Relaxed structures from a DFT study of SiHCH3 adsorbed on Cu(111)

They can include metastable forms and reference structures, such as a clean host or a free molecule. Learned potentials proposed many of the starting structures, and made any amorphous part.

A slab (CCu64H4Si), relaxed in rev-vdW-DF2 with the first 32 atoms held:
70
Lattice="10.2041 0 0 -5.102 8.837 0 0 0 22.5" pbc="T T F"
Cu 1.276 0.736 6
Cu 3.826 0.736 6
Cu 6.378 0.736 6
Cu 8.929 0.736 6
Cu 0 2.946 6
Cu 2.551 2.946 6
Cu 5.102 2.946 6
Cu 7.653 2.946 6
Cu -1.276 5.155 6
Cu 1.275 5.155 6
Cu 3.826 5.155 6
Cu 6.378 5.155 6
Cu -2.551 7.364 6
Cu 0 7.364 6
Cu 2.551 7.364 6
Cu 5.102 7.364 6
Cu 0 0 8.083
Cu 2.551 0 8.083
Cu 5.102 0 8.083
Cu 7.653 0 8.083
Cu -1.276 2.209 8.083
Cu 1.275 2.209 8.083
Cu 3.826 2.209 8.083
Cu 6.378 2.209 8.083
Cu -2.551 4.418 8.083
Cu 0 4.418 8.083
Cu 2.551 4.418 8.083
Cu 5.102 4.418 8.083
Cu -3.827 6.628 8.083
Cu -1.276 6.628 8.083
Cu 1.276 6.628 8.083
Cu 3.826 6.628 8.083
Cu 5.073 1.485 10.14
Cu 7.617 1.496 10.148
Cu 3.789 3.698 10.141
Cu -0.038 5.91 10.147
Cu -3.86 8.125 10.141
Cu -1.302 8.12 10.139
Cu -0.039 1.491 10.152
Cu 2.523 1.489 10.155
Cu -1.308 3.7 10.152
Cu 1.241 3.706 10.152
Cu 6.345 3.698 10.154
Cu -2.581 5.911 10.154
Cu 2.513 5.928 10.175
Cu 5.07 5.91 10.152
Cu 1.253 8.114 10.161
Cu 3.776 8.115 10.175
Cu 1.233 0.763 12.212
Cu 3.78 0.763 12.227
Cu 6.336 0.838 12.22
Cu 8.889 0.785 12.214
Cu -0.043 2.97 12.214
Cu 2.506 2.969 12.212
Cu 5.053 2.982 12.21
Cu 7.613 2.989 12.216
Cu -1.334 5.167 12.216
Cu 1.213 5.165 12.214
Cu 3.804 5.151 12.199
Cu 6.34 5.176 12.223
Cu -0.11 7.348 12.217
Cu -2.607 7.388 12.209
Cu 5.094 7.385 12.199
Cu 2.578 7.348 12.307
Si 1.117 8.189 13.948
H 2.516 7.385 14.034
C 0.708 8.411 15.77
H 4.861 0.117 15.871
H 6.606 0.143 16.271
H 0.615 7.43 16.259

A slab (CCu64H4Si), relaxed in rev-vdW-DF2 with the first 32 atoms held:
70
Lattice="10.2041 0 0 -5.102 8.837 0 0 0 22.5" pbc="T T F"
Cu 1.276 0.736 6
Cu 3.826 0.736 6
Cu 6.378 0.736 6
Cu 8.929 0.736 6
Cu 0 2.946 6
Cu 2.551 2.946 6
Cu 5.102 2.946 6
Cu 7.653 2.946 6
Cu -1.276 5.155 6
Cu 1.275 5.155 6
Cu 3.826 5.155 6
Cu 6.378 5.155 6
Cu -2.551 7.364 6
Cu 0 7.364 6
Cu 2.551 7.364 6
Cu 5.102 7.364 6
Cu 0 0 8.083
Cu 2.551 0 8.083
Cu 5.102 0 8.083
Cu 7.653 0 8.083
Cu -1.276 2.209 8.083
Cu 1.275 2.209 8.083
Cu 3.826 2.209 8.083
Cu 6.378 2.209 8.083
Cu -2.551 4.418 8.083
Cu 0 4.418 8.083
Cu 2.551 4.418 8.083
Cu 5.102 4.418 8.083
Cu -3.827 6.628 8.083
Cu -1.276 6.628 8.083
Cu 1.276 6.628 8.083
Cu 3.826 6.628 8.083
Cu -0.034 1.491 10.139
Cu 7.623 1.492 10.139
Cu 2.516 5.915 10.148
Cu 5.077 5.913 10.146
Cu -3.85 8.118 10.142
Cu -1.307 8.117 10.14
Cu 1.238 8.124 10.148
Cu 3.792 8.121 10.147
Cu 2.523 1.485 10.156
Cu 5.067 1.484 10.162
Cu -1.311 3.713 10.169
Cu 1.244 3.708 10.156
Cu 3.796 3.704 10.152
Cu 6.344 3.703 10.158
Cu -2.569 5.908 10.172
Cu -0.047 5.91 10.168
Cu 1.227 0.773 12.213
Cu 3.787 0.776 12.229
Cu 6.348 0.779 12.21
Cu 8.888 0.759 12.212
Cu -0.023 2.938 12.198
Cu 7.595 2.941 12.203
Cu 2.516 2.972 12.221
Cu 5.056 2.975 12.222
Cu 1.256 5.186 12.216
Cu 3.787 5.181 12.218
Cu 6.315 5.182 12.22
Cu -2.652 7.428 12.226
Cu 0.021 7.437 12.222
Cu 2.525 7.395 12.215
Cu 5.046 7.395 12.213
Cu -1.318 5.09 12.289
H -1.315 5.136 14.002
Si -1.308 6.756 13.95
C -1.327 7.176 15.783
H -1.353 8.267 15.91
H -2.212 6.736 16.265
H -0.425 6.779 16.27
